Relaxed point defects in NaGa3Ag2Mg2S8 (P2)

Each is one defect in a periodic cell, named by the atoms that it adds and removes. Nearby atoms may have rearranged, and its site needn't be the most stable one. Unless it was free, the lattice is the bulk crystal's, which may come from another functional.

One S vacancy (Ag8Ga12Mg8Na4S31, charge +2), relaxed in r2SCAN:
63
Lattice="11.6528 0 -0.0227 5.8264 10.6624 -0.0113 5.7628 0 11.4496" pbc="T T T"
Na 11.689 10.603 0.111
Na 11.843 0.337 0.209
S 4.369 4.012 1.191
S 10.239 3.993 1.151
S 13.007 6.553 1.325
S 7.155 6.52 1.42
S 7.571 1.469 1.45
S 16.006 9.481 1.59
S 9.972 9.29 1.67
Ag 5.845 2.607 2.831
Mg 8.729 5.235 2.831
Mg 14.512 5.299 2.807
Mg 11.658 7.956 2.815
Mg 17.413 7.976 2.803
Ga 14.551 10.659 2.814
Ag 11.226 3.006 3.158
Ga 8.942 10.191 3.36
S 13.13 9.411 4.006
S 3.953 1.481 4.1
S 16.099 6.493 4.235
S 18.85 9.307 4.226
S 9.868 1.368 4.333
S 10.324 6.481 4.27
S 13.087 4.008 4.444
S 7.247 3.98 4.465
Ag 14.479 7.997 5.606
Na 5.8 0.171 5.668
Ga 14.481 2.632 5.715
Ga 5.767 5.308 5.672
Ga 11.621 5.325 5.737
Ag 8.791 7.963 5.74
Ga 8.667 2.655 5.753
Na 11.553 0.069 5.892
S 15.937 4.009 6.885
S 10.123 4.026 6.964
S 18.682 6.578 7.04
S 12.903 6.56 7.124
S 13.344 1.45 7.233
S 7.471 1.482 7.255
S 10.101 9.418 7.311
S 15.763 9.306 7.353
Mg 8.706 5.478 8.444
Ag 17.306 2.63 8.514
Mg 14.517 5.31 8.521
Mg 17.412 8.053 8.547
Ga 14.455 10.645 8.548
Ag 11.588 2.678 8.577
Mg 11.633 8.099 8.611
Ga 20.382 10.64 8.572
S 18.983 9.377 9.775
S 13.093 9.512 9.913
S 9.95 1.344 10
S 15.77 1.376 9.995
S 18.902 4.066 10.021
S 10.32 6.532 10.021
S 16.126 6.52 9.987
S 13.095 4.011 10.169
Ga 9.04 3.086 10.925
Ag 14.459 7.935 11.323
Ga 14.523 2.629 11.379
Ga 11.67 5.352 11.413
Ga 17.454 5.361 11.397
Ag 20.446 8.094 11.403

One S vacancy (Ag8Ga12Mg8Na4S31, charge -2), relaxed in r2SCAN:
63
Lattice="11.6528 0 -0.0227 5.8264 10.6624 -0.0113 5.7628 0 11.4496" pbc="T T T"
Na 5.635 0.101 0.01
Ga 8.788 2.654 -0.012
Ga 5.897 5.331 0
Ag 14.617 8.035 0.012
Ag 8.78 8.196 0.051
Ga 2.553 2.824 0.162
Na 0.325 0.294 0.296
S 10.267 3.95 1.205
S 4.412 4.068 1.166
S 7.501 1.459 1.426
S 7.183 6.558 1.406
S 12.907 6.554 1.358
S 15.995 9.458 1.6
S 9.961 9.504 1.797
Ag 13.039 2.195 2.274
Mg 14.48 5.164 2.726
Ga 8.764 0.08 2.835
Mg 8.76 5.23 2.798
Mg 11.593 8.083 2.801
Ag 5.71 2.635 2.877
Mg 17.406 7.959 2.879
Ga 8.176 10.618 2.905
S 13.236 9.381 4.008
S 9.929 1.609 4.127
S 10.362 6.467 4.249
S 4.016 1.393 4.277
S 16.024 6.45 4.251
S 7.292 9.035 4.339
S 13.075 3.868 4.408
S 7.237 4.031 4.459
Na 11.622 0.137 5.607
Ga 11.63 5.215 5.646
Na 11.588 10.645 5.634
Ga 8.676 2.631 5.676
Ga 14.57 2.631 5.726
Ga 17.399 5.32 5.667
Ag 14.576 8.058 5.738
Ag 8.874 7.825 5.84
S 10.115 4.004 6.942
S 15.946 4.036 6.968
S 7.43 1.448 7.144
S 12.89 6.504 7.07
S 18.656 6.545 7.108
S 13.333 1.461 7.247
S 10.06 9.387 7.394
S 15.868 9.51 7.351
Mg 14.504 5.334 8.548
Mg 8.716 5.402 8.518
Ga 14.515 0.004 8.625
Ga 8.658 0.116 8.623
Ag 11.525 2.598 8.647
Ag 17.396 2.657 8.602
Mg 11.637 8.047 8.583
Mg 17.388 8.09 8.553
S 18.936 9.41 9.839
S 13.104 9.472 9.824
S 15.781 1.36 10.03
S 9.688 1.588 10.039
S 18.821 4.236 9.997
S 10.341 6.55 10.016
S 16.017 6.632 10.009
S 13.121 4.01 10.17
Ga 17.358 5.362 11.355

One S vacancy (Ag8Ga12Mg8Na4S31, charge +1, atomic moments summing to 0.5 μB), relaxed in r2SCAN:
63
Lattice="11.6528 0 -0.0227 5.8264 10.6624 -0.0113 5.7628 0 11.4496" pbc="T T T"
Na 5.793 0.001 0.048
Na 11.934 0.457 0.264
S 10.222 3.997 1.144
S 4.327 3.995 1.191
S 12.997 6.542 1.32
S 7.558 1.455 1.431
S 7.13 6.491 1.394
S 16.034 9.51 1.546
S 9.974 9.304 1.664
Ag 5.835 2.675 2.772
Mg 8.724 5.241 2.81
Mg 14.559 5.294 2.777
Mg 5.768 7.981 2.788
Mg 11.665 7.959 2.787
Ga 14.565 10.661 2.781
Ag 11.287 2.991 3.117
Ga 8.951 10.226 3.35
S 13.155 9.399 3.977
S 4.017 1.47 4.135
S 16.121 6.522 4.244
S 18.831 9.357 4.186
S 9.88 1.377 4.297
S 10.326 6.493 4.255
S 13.115 4.016 4.44
S 7.257 3.985 4.458
Ag 14.498 8.026 5.617
Na 5.835 0.122 5.679
Ga 8.675 2.647 5.739
Ga 14.516 2.64 5.714
Ga 5.792 5.326 5.679
Ga 11.622 5.326 5.724
Ag 8.757 8.003 5.683
Na 11.534 0.082 5.901
S 10.14 4.014 6.942
S 15.957 4.022 6.897
S 12.908 6.564 7.113
S 18.737 6.555 7.061
S 13.37 1.444 7.215
S 7.488 1.463 7.232
S 10.094 9.4 7.302
S 15.771 9.31 7.382
Ag 17.366 2.668 8.544
Mg 14.523 5.326 8.532
Mg 8.723 5.375 8.525
Mg 17.438 8.043 8.545
Ga 8.674 0.016 8.622
Ag 11.607 2.66 8.555
Mg 11.635 8.098 8.614
Ga 20.402 10.643 8.574
S 18.986 9.398 9.778
S 13.061 9.544 9.912
S 9.917 1.438 9.961
S 15.79 1.376 9.991
S 10.328 6.54 10.012
S 16.11 6.558 9.999
S 18.89 4.082 10.054
S 13.099 4.008 10.161
Ag 14.411 7.959 11.322
Ga 14.52 2.621 11.366
Ga 8.61 2.67 11.365
Ga 11.597 5.286 11.413
Ga 17.458 5.338 11.355
Ag 20.435 8.081 11.406

One S vacancy (Ag8Ga12Mg8Na4S31, charge -1, atomic moments summing to 0.6 μB), relaxed in r2SCAN:
63
Lattice="11.6528 0 -0.0227 5.8264 10.6624 -0.0113 5.7628 0 11.4496" pbc="T T T"
Ga 8.785 2.65 -0.015
Ga 5.845 5.31 0.013
Ag 14.62 8.046 0.022
Ag 8.724 8.107 0.033
Ga 2.619 2.705 0.137
Na 11.917 0.288 0.202
S 10.281 3.916 1.225
S 4.328 4.056 1.21
S 7.506 1.452 1.424
S 7.156 6.511 1.429
S 12.901 6.569 1.367
S 16 9.476 1.599
S 9.963 9.505 1.71
Ag 13.005 2.192 2.269
Ga 8.764 0.083 2.841
Ag 5.751 2.651 2.831
Mg 8.761 5.19 2.809
Mg 14.508 5.292 2.791
Mg 11.58 8.09 2.802
Mg 17.439 8.001 2.855
Ga 2.614 0.027 2.961
S 13.221 9.389 4
S 9.939 1.614 4.118
S 10.327 6.491 4.245
S 4.062 1.424 4.286
S 16.081 6.516 4.282
S 7.295 9.23 4.26
S 13.076 3.896 4.381
S 7.231 4.014 4.469
Ga 11.605 5.238 5.641
Na 11.547 0.152 5.67
Ga 8.685 2.627 5.676
Ga 14.54 2.654 5.727
Ga 17.412 5.317 5.681
Ag 14.537 8.064 5.734
Na 11.615 10.638 5.672
Ag 8.776 7.886 5.778
S 10.116 4.002 6.938
S 15.939 4.037 6.962
S 12.881 6.498 7.067
S 18.685 6.54 7.115
S 7.45 1.449 7.159
S 13.32 1.462 7.228
S 10.042 9.372 7.367
S 15.852 9.463 7.372
Mg 8.708 5.357 8.548
Ga 8.647 0.079 8.623
Ag 11.537 2.631 8.633
Ag 17.407 2.661 8.589
Mg 14.485 5.325 8.561
Mg 11.612 8.034 8.578
Mg 17.394 8.064 8.571
Ga 20.34 10.661 8.591
S 18.953 9.395 9.823
S 13.089 9.451 9.826
S 15.762 1.378 9.998
S 9.72 1.553 10.032
S 10.318 6.538 10.03
S 16.034 6.591 10.024
S 18.843 4.159 10.073
S 13.092 4.009 10.198
Na 11.465 0.093 11.427
Ga 17.365 5.336 11.388

One Mg vacancy (Ag8Ga12Mg7Na4S32, charge -2), relaxed in r2SCAN:
63
Lattice="11.6528 0 -0.0227 5.8264 10.6624 -0.0113 5.7628 0 11.4496" pbc="T T T"
Na 11.663 0.048 -0.01
Na 5.815 0.063 0.002
Ga 2.963 2.742 0.043
Ga 8.745 2.667 -0.018
Ga 5.813 5.267 -0.001
Ag 8.772 8.017 -0.007
Ag 14.513 7.963 0.015
S 10.16 4.025 1.208
S 4.354 4.074 1.231
S 12.912 6.513 1.344
S 7.133 6.526 1.384
S 1.72 1.457 1.453
S 7.53 1.469 1.469
S 15.916 9.393 1.608
S 10.103 9.387 1.651
Ga 8.722 0.006 2.846
Ag 5.762 2.715 2.827
Mg 8.714 5.297 2.848
Mg 11.682 7.961 2.808
Ga 2.895 0.031 2.857
Ag 11.688 2.703 2.856
Mg 17.412 7.961 2.86
S 7.342 9.383 4.039
S 13.182 9.387 4.059
S 9.92 1.464 4.223
S 4.075 1.461 4.256
S 10.313 6.515 4.304
S 16.182 6.495 4.311
S 7.28 4.018 4.496
S 13.076 4.054 4.474
Ag 14.612 7.962 5.649
Na 5.777 0.038 5.693
Na 11.625 0.044 5.692
Ga 8.708 2.663 5.712
Ga 14.485 2.734 5.654
Ga 11.63 5.262 5.703
Ga 17.45 5.384 5.707
Ag 8.705 8.022 5.694
S 15.971 4.015 6.947
S 10.109 4.018 6.986
S 12.895 6.545 7.115
S 7.491 1.433 7.176
S 13.336 1.456 7.166
S 18.778 6.543 7.159
S 15.875 9.406 7.341
S 10.054 9.395 7.356
Mg 14.504 5.3 8.512
Ga 8.695 0.03 8.589
Ga 14.51 0.029 8.559
Ag 11.609 2.637 8.569
Ag 5.786 2.668 8.577
Mg 8.687 5.305 8.629
Mg 11.605 8.028 8.573
Mg 17.428 8.048 8.563
S 13.153 9.395 9.792
S 18.979 9.412 9.785
S 15.717 1.443 9.957
S 9.868 1.469 9.972
S 10.311 6.537 10.021
S 16.078 6.53 9.953
S 13.091 4.016 10.167
S 18.883 4.015 10.178
Ga 17.407 5.384 11.417

One Mg vacancy (Ag8Ga12Mg7Na4S32, charge -1, atomic moments summing to 0.7 μB), relaxed in r2SCAN:
63
Lattice="11.6528 0 -0.0227 5.8264 10.6624 -0.0113 5.7628 0 11.4496" pbc="T T T"
Na 11.668 0.018 0.006
Na 5.807 0.077 0.012
Ga 2.958 2.724 0.035
Ga 5.811 5.257 0.006
Ag 8.755 8.023 0.009
Ag 14.517 8.024 -0.028
S 10.18 4.028 1.211
S 4.343 4.065 1.23
S 12.908 6.608 1.259
S 7.124 6.518 1.394
S 1.712 1.454 1.452
S 7.531 1.483 1.471
S 10.098 9.398 1.646
S 15.882 9.359 1.618
Ag 5.747 2.717 2.83
Mg 8.719 5.297 2.847
Mg 11.655 7.987 2.817
Ga 2.893 0.04 2.855
Ga 8.719 0.037 2.851
Ag 11.7 2.699 2.869
Mg 17.439 7.969 2.868
S 7.35 9.392 4.044
S 13.204 9.372 4.055
S 9.921 1.472 4.222
S 4.078 1.459 4.257
S 10.328 6.51 4.294
S 16.19 6.552 4.369
S 7.275 4.017 4.486
S 13.091 4.055 4.469
Na 5.772 0.02 5.694
Na 11.636 0.063 5.685
Ga 8.702 2.665 5.715
Ga 14.498 2.73 5.661
Ga 11.636 5.255 5.7
Ga 17.464 5.365 5.72
Ag 8.709 8.014 5.683
Ag 14.594 7.997 5.679
S 10.115 4.014 6.98
S 15.976 4.012 6.954
S 12.895 6.546 7.11
S 7.488 1.421 7.168
S 13.344 1.453 7.181
S 18.795 6.531 7.155
S 15.901 9.404 7.34
S 10.046 9.377 7.361
Mg 14.493 5.291 8.511
Ga 8.691 0.026 8.585
Ga 14.528 0.029 8.562
Ag 11.608 2.638 8.565
Ag 5.785 2.655 8.577
Mg 8.696 5.288 8.624
Mg 11.607 8.021 8.575
Mg 17.42 7.999 8.55
S 13.158 9.385 9.789
S 18.948 9.4 9.779
S 15.727 1.427 9.973
S 9.87 1.461 9.962
S 10.301 6.539 10.032
S 16.055 6.528 9.958
S 13.087 4.012 10.172
S 18.88 4.011 10.179
Ga 14.516 2.674 11.428
Ga 17.389 5.365 11.386

One Ga vacancy (Ag8Ga11Mg8Na4S32, charge -3), relaxed in r2SCAN:
63
Lattice="11.6528 0 -0.0227 5.8264 10.6624 -0.0113 5.7628 0 11.4496" pbc="T T T"
Na 0.283 0.318 0.048
Ga 5.813 5.29 0.091
S 4.414 3.945 1.14
S 10.146 4.049 1.224
S 7.505 1.454 1.435
S 12.949 6.488 1.379
S 7.171 6.626 1.378
S 15.999 9.472 1.515
S 1.917 1.614 1.624
S 10.085 9.432 1.722
Mg 14.586 5.072 2.658
Ga 8.738 0.021 2.761
Ag 11.63 2.464 2.771
Mg 8.721 5.36 2.813
Mg 11.665 8.004 2.781
Mg 17.448 8.051 2.82
Ga 2.804 0.088 2.92
Ag 5.74 2.74 2.855
S 13.246 9.343 3.981
S 9.871 1.462 4.204
S 16.129 6.47 4.209
S 7.34 9.338 4.151
S 10.352 6.535 4.29
S 4.167 1.404 4.38
S 7.274 4.075 4.449
S 13.105 3.986 4.483
Na 11.61 0.118 5.705
Ga 8.664 2.676 5.689
Ga 14.581 2.673 5.725
Ga 11.619 5.275 5.712
Ga 17.442 5.355 5.695
Ag 8.699 7.944 5.747
Ag 14.564 7.951 5.657
Na 11.619 10.482 5.707
S 10.128 3.993 6.94
S 15.955 4.081 6.968
S 7.427 1.4 7.053
S 12.883 6.552 7.116
S 13.368 1.45 7.199
S 18.752 6.487 7.168
S 15.887 9.345 7.271
S 9.989 9.34 7.43
Ga 8.779 0.097 8.536
Ag 11.614 2.431 8.638
Ag 5.859 2.745 8.557
Mg 14.505 5.369 8.594
Mg 11.574 8.012 8.636
Mg 17.437 8.06 8.571
Ga 14.501 0.019 8.655
Mg 8.642 5.097 8.741
S 13.142 9.445 9.706
S 9.68 1.617 9.834
S 18.891 9.473 9.88
S 15.74 1.459 9.967
S 10.291 6.486 10.03
S 16.063 6.625 10.029
S 13.092 4.046 10.181
S 18.817 3.96 10.252
Ga 17.426 5.296 11.319
Na 11.297 0.302 11.406
Ga 14.503 2.684 11.425
Ag 20.339 7.998 11.419
Ag 14.513 8.215 11.425

One Ga vacancy (Ag8Ga11Mg8Na4S32, charge -2, atomic moments summing to 0.7 μB), relaxed in r2SCAN:
63
Lattice="11.6528 0 -0.0227 5.8264 10.6624 -0.0113 5.7628 0 11.4496" pbc="T T T"
Ag 14.582 8.019 -0.026
Na 0.271 0.333 0.066
Ga 5.819 5.294 0.088
S 4.41 3.962 1.144
S 10.172 4.016 1.221
S 12.956 6.489 1.37
S 7.187 6.608 1.378
S 7.512 1.469 1.458
S 16.007 9.483 1.519
S 1.958 1.66 1.616
S 10.109 9.442 1.666
Mg 14.612 5.123 2.67
Ga 8.738 0.014 2.767
Ag 11.664 2.47 2.809
Mg 8.731 5.332 2.811
Mg 11.66 8.002 2.777
Mg 17.459 8.047 2.803
Ga 2.858 0.072 2.885
Ag 5.727 2.74 2.856
S 13.239 9.345 3.982
S 7.358 9.367 4.104
S 9.886 1.444 4.223
S 16.14 6.492 4.22
S 10.342 6.531 4.296
S 4.159 1.406 4.366
S 13.101 3.977 4.461
S 7.278 4.056 4.457
Na 11.624 0.074 5.712
Ga 8.667 2.663 5.693
Ga 14.566 2.662 5.725
Ga 11.622 5.279 5.711
Ga 17.444 5.35 5.691
Ag 8.687 7.977 5.731
Ag 14.562 7.972 5.66
Na 11.628 10.502 5.71
S 10.129 3.982 6.963
S 15.947 4.071 6.955
S 7.438 1.408 7.09
S 12.889 6.546 7.114
S 18.749 6.514 7.147
S 13.343 1.466 7.216
S 15.879 9.351 7.3
S 9.987 9.355 7.418
Ag 5.818 2.73 8.544
Ga 8.737 0.053 8.551
Ag 11.508 2.444 8.617
Mg 14.492 5.338 8.597
Mg 11.569 8.016 8.627
Mg 17.432 8.05 8.588
Ga 14.495 0.017 8.653
Mg 8.632 5.174 8.726
S 13.131 9.432 9.747
S 9.605 1.62 9.875
S 18.886 9.476 9.88
S 15.741 1.446 9.968
S 10.293 6.501 10.039
S 16.07 6.585 10.024
S 13.066 4.01 10.183
S 18.817 3.963 10.205
Ga 17.442 5.284 11.333
Na 11.352 0.333 11.397
Ga 14.504 2.67 11.423
Ag 14.539 8.15 11.41

One interstitial S atom (Ag8Ga12Mg8Na4S33, charge -2), loosely relaxed in r2SCAN:
65
Lattice="11.6528 0 -0.0227 5.8264 10.6624 -0.0113 5.7628 0 11.4496" pbc="T T T"
Ag 14.532 8.153 0.001
Ag 8.897 7.798 0.065
Ga 5.661 5.378 0.197
Ga 8.542 2.836 0.268
S 1.644 1.365 1.305
S 4.237 3.952 1.343
S 12.993 6.517 1.286
S 10.155 4.061 1.361
S 7.089 6.557 1.515
S 15.931 9.568 1.539
S 7.414 1.386 1.555
S 10.147 9.364 1.605
Ga 2.87 0.006 2.726
Ag 11.851 2.692 2.842
Mg 11.73 8 2.775
Mg 17.335 8.067 2.784
Ga 8.72 0.033 2.916
Mg 14.405 5.226 2.881
Mg 8.675 5.324 2.918
Ag 5.72 2.592 2.969
S 7.243 9.472 3.956
S 10.544 6.317 4.06
S 13.24 9.306 4.106
S 9.968 1.522 4.161
S 16.066 6.497 4.212
S 4.071 1.24 4.266
S 7.263 3.99 4.471
S 13.109 4.033 4.534
Ag 8.584 7.822 5.084
Ga 14.51 2.635 5.579
Ga 17.32 5.241 5.643
Na 11.557 0.046 5.704
Ga 8.75 2.644 5.709
Ag 14.481 7.846 5.837
Na 11.269 10.101 5.778
Ga 11.239 5.841 6.205
S 16.048 3.801 6.87
S 7.58 1.21 6.96
S 10.058 4.004 7.047
S 18.541 6.532 6.98
S 13.287 1.447 7.111
S 10.018 7.555 7.097
S 15.899 9.343 7.332
S 13.143 6.309 7.395
S 10.793 10.437 8.343
Mg 8.801 5.713 8.41
Ag 5.998 2.415 8.492
Ag 11.7 2.734 8.566
Mg 17.392 7.976 8.555
Ga 14.554 10.641 8.571
Ga 14.533 0.317 8.675
Mg 14.599 4.732 8.741
Mg 11.753 8.065 8.723
S 19.047 9.42 9.645
S 9.914 1.49 9.908
S 15.383 2.165 9.924
S 16.108 6.357 9.965
S 13.398 9.336 9.977
S 18.92 4.028 10.089
S 10.294 6.631 10.219
S 12.82 4.06 10.452
Na 17.208 0.217 10.993
Na 11.602 0.017 11.335
Ga 8.657 2.67 11.371
Ga 17.42 5.228 11.41

One interstitial S atom (Ag8Ga12Mg8Na4S33, charge -1, atomic moments summing to 0.7 μB), loosely relaxed in r2SCAN:
65
Lattice="11.6528 0 -0.0227 5.8264 10.6624 -0.0113 5.7628 0 11.4496" pbc="T T T"
Ag 14.551 8.128 0.026
Ag 8.897 7.807 0.066
Ga 5.699 5.335 0.185
Ga 8.589 2.822 0.258
S 1.625 1.379 1.306
S 4.243 3.949 1.329
S 10.195 4.032 1.343
S 12.981 6.506 1.293
S 7.446 1.388 1.536
S 7.109 6.531 1.501
S 10.145 9.383 1.594
S 15.927 9.554 1.57
Ga 2.862 0.013 2.714
Mg 11.724 8.02 2.763
Mg 17.354 8.042 2.777
Ga 8.728 0.044 2.933
Ag 5.735 2.578 2.944
Ag 11.862 2.697 2.891
Mg 14.413 5.224 2.881
Mg 8.691 5.287 2.901
S 7.251 9.461 3.939
S 10.483 6.39 4.091
S 13.237 9.317 4.099
S 4.046 1.278 4.247
S 9.941 1.548 4.206
S 16.074 6.493 4.217
S 7.251 3.991 4.469
S 13.088 4.081 4.565
Ag 8.519 7.791 5.14
Ga 14.502 2.664 5.578
Ga 17.328 5.248 5.646
Na 11.545 0.016 5.662
Ga 8.726 2.698 5.737
Na 11.335 10.22 5.727
Ag 14.508 7.885 5.799
Ga 11.272 5.87 6.182
S 16.069 3.792 6.877
S 7.559 1.256 7.033
S 18.566 6.562 6.97
S 13.253 1.444 7.076
S 10.049 4.08 7.062
S 10.046 7.688 7.096
S 15.889 9.366 7.333
S 13.171 6.329 7.362
S 10.719 10.338 8.297
Mg 8.795 5.76 8.443
Ag 11.667 2.729 8.534
Mg 17.37 7.979 8.546
Ga 14.435 0.289 8.644
Ag 5.9 2.191 8.604
Ga 14.576 10.649 8.601
Mg 14.613 4.763 8.708
Mg 11.86 7.957 8.768
S 19.043 9.379 9.659
S 9.925 1.496 9.92
S 15.376 2.101 9.861
S 16.104 6.363 9.96
S 13.385 9.365 9.991
S 18.906 4.013 10.06
S 10.327 6.619 10.222
S 12.866 4.026 10.417
Na 17.186 0.155 11.051
Na 11.614 0.018 11.34
Ga 8.647 2.674 11.371
Ga 17.433 5.229 11.39

One interstitial Na atom (Ag8Ga12Mg8Na5S32, charge +1), relaxed in r2SCAN:
65
Lattice="11.6528 0 -0.0227 5.8264 10.6624 -0.0113 5.7628 0 11.4496" pbc="T T T"
Ga 8.721 2.634 0.019
Ga 2.935 2.653 0.009
Ga 5.815 5.302 0.025
Ga 11.641 5.25 0.031
Ag 8.67 8.049 0.048
Na 5.894 10.586 -0.012
S 4.34 4.008 1.27
S 10.154 3.968 1.266
S 7.451 1.382 1.393
S 12.978 6.503 1.367
S 1.725 1.403 1.455
S 7.092 6.528 1.45
S 15.907 9.392 1.638
S 10.057 9.336 1.704
Ga 8.663 0.009 2.821
Ag 11.736 2.653 2.816
Mg 11.707 8.006 2.825
Ga 2.915 0.044 2.893
Ag 5.873 2.676 2.854
Mg 8.682 5.249 2.851
Mg 14.546 5.292 2.864
Mg 17.434 8.029 2.889
S 9.759 1.646 4.062
S 13.195 9.377 4.097
S 7.312 9.465 4.148
S 10.437 6.386 4.193
S 4.139 1.444 4.263
S 16.119 6.53 4.329
S 13.131 3.954 4.5
S 7.214 4.069 4.531
Ag 9.211 8.19 5.262
Na 11.438 0.462 5.555
Ga 14.583 2.625 5.731
Ga 8.667 2.715 5.716
Ga 11.666 5.261 5.741
Na 5.817 0.028 5.765
Ga 17.396 5.335 5.767
Ag 14.605 8.077 5.761
Na 18.861 9.247 6.847
S 10.135 4.021 6.975
S 15.954 3.989 7.006
S 12.95 6.522 7.11
S 7.541 1.434 7.186
S 13.372 1.396 7.217
S 18.664 6.531 7.214
S 16.048 9.443 7.329
S 10.031 9.355 7.378
Ga 8.772 0.031 8.56
Ag 5.839 2.645 8.577
Ag 11.635 2.649 8.558
Mg 14.467 5.249 8.601
Mg 8.677 5.31 8.615
Mg 11.632 7.99 8.562
Ga 14.617 0.058 8.706
Mg 17.272 7.898 8.766
S 13.226 9.359 9.713
S 18.985 9.348 9.751
S 9.917 1.458 9.975
S 15.79 1.456 10.029
S 10.314 6.517 10.03
S 15.997 6.443 10.144
S 13.048 3.984 10.233
S 18.897 3.997 10.21
Ag 20.366 8.009 11.415
Na 17.347 10.594 11.416

One interstitial Ag atom (Ag9Ga12Mg8Na4S32, charge +1), loosely relaxed in r2SCAN:
65
Lattice="11.6528 0 -0.0227 5.8264 10.6624 -0.0113 5.7628 0 11.4496" pbc="T T T"
Na 5.794 0.018 0.004
Ga 8.684 2.697 0.008
Ga 11.602 5.312 0.006
Ga 5.773 5.373 -0.001
Ag 8.619 8.116 0.059
S 4.298 4.07 1.236
S 10.119 4.027 1.254
S 12.944 6.577 1.326
S 1.652 1.473 1.402
S 7.049 6.586 1.437
S 7.477 1.469 1.461
S 15.878 9.437 1.607
S 10.012 9.421 1.691
Ga 2.842 0.14 2.843
Ga 8.688 0.051 2.849
Ag 5.808 2.747 2.839
Ag 11.686 2.725 2.804
Mg 8.647 5.322 2.829
Mg 14.514 5.367 2.827
Mg 11.685 8.082 2.79
Mg 17.392 8.086 2.876
S 13.166 9.439 4.09
S 18.876 9.586 4.089
S 4.06 1.523 4.223
S 9.853 1.595 4.168
S 10.395 6.479 4.165
S 16.104 6.561 4.311
S 7.219 4.095 4.509
S 13.076 4.059 4.452
Ag 9.274 8.442 5.06
Na 5.798 0.166 5.722
Ag 11.374 0.39 5.652
Ga 14.476 2.688 5.681
Ga 8.687 2.761 5.72
Ga 11.623 5.349 5.716
Ga 17.357 5.335 5.746
Ag 14.556 8.083 5.733
Na 18.897 9.12 6.782
S 15.877 4.008 6.967
S 10.104 4.121 6.964
S 13.24 1.434 7.126
S 12.908 6.585 7.099
S 7.523 1.516 7.192
S 18.561 6.514 7.247
S 9.991 9.453 7.313
S 15.985 9.487 7.292
Ga 8.737 0.093 8.546
Ag 11.567 2.712 8.531
Ag 17.429 2.697 8.541
Mg 11.577 8.074 8.519
Ga 14.515 0.133 8.62
Mg 14.419 5.289 8.583
Mg 8.633 5.369 8.607
Mg 17.189 7.952 8.752
S 13.198 9.401 9.684
S 18.928 9.399 9.694
S 9.901 1.491 9.978
S 15.696 1.512 9.972
S 10.274 6.592 10.003
S 15.925 6.496 10.144
S 12.994 4.029 10.22
S 18.854 4.046 10.187
Ga 8.659 2.706 11.426
Ag 20.318 8.094 11.373
Na 11.591 10.645 11.369

One interstitial Ag atom (Ag9Ga12Mg8Na4S32, charge +2, atomic moments summing to 0.8 μB), relaxed in r2SCAN:
65
Lattice="11.6528 0 -0.0227 5.8264 10.6624 -0.0113 5.7628 0 11.4496" pbc="T T T"
Na 5.795 0.029 0.002
Ga 8.685 2.681 0.008
Ga 11.622 5.313 0.005
Ga 5.771 5.377 -0.002
Ag 8.623 8.105 0.064
S 4.3 4.079 1.243
S 10.136 4.003 1.261
S 12.947 6.583 1.328
S 1.635 1.512 1.425
S 7.055 6.591 1.43
S 7.472 1.477 1.478
S 15.905 9.442 1.573
S 10.003 9.439 1.677
Ga 8.669 0.005 2.789
Ga 2.84 0.151 2.837
Ag 5.785 2.745 2.849
Mg 8.648 5.332 2.822
Mg 14.507 5.366 2.831
Mg 11.663 8.084 2.773
Ag 11.572 2.636 2.852
Mg 17.39 8.078 2.87
S 13.185 9.404 4.076
S 18.878 9.586 4.094
S 4.06 1.503 4.235
S 9.819 1.525 4.218
S 10.392 6.484 4.159
S 16.091 6.57 4.315
S 13.052 4.027 4.436
S 7.218 4.098 4.496
Ag 9.283 8.439 5.079
Ag 11.451 0.417 5.623
Na 5.82 0.152 5.708
Ga 14.471 2.681 5.67
Ga 8.667 2.803 5.743
Ga 17.343 5.331 5.739
Ga 11.628 5.353 5.701
Ag 14.564 8.111 5.765
Na 18.919 9.093 6.797
S 15.862 3.997 6.962
S 10.118 4.125 6.968
S 13.227 1.418 7.141
S 12.927 6.596 7.08
S 7.503 1.54 7.192
S 18.532 6.501 7.256
S 10.003 9.462 7.313
S 15.986 9.556 7.252
Mg 11.589 8.077 8.513
Ga 14.52 0.102 8.642
Ga 8.731 0.157 8.552
Ag 11.591 2.727 8.554
Ag 17.415 2.713 8.552
Mg 14.422 5.285 8.582
Mg 8.636 5.385 8.608
Mg 17.175 7.957 8.752
S 13.256 9.383 9.656
S 18.915 9.386 9.699
S 9.903 1.518 9.988
S 15.693 1.503 9.968
S 10.288 6.601 9.998
S 13.004 4.03 10.229
S 18.856 4.053 10.181
S 15.92 6.488 10.156
Na 11.637 10.649 11.339
Ga 8.653 2.731 11.436
Ag 20.319 8.078 11.373
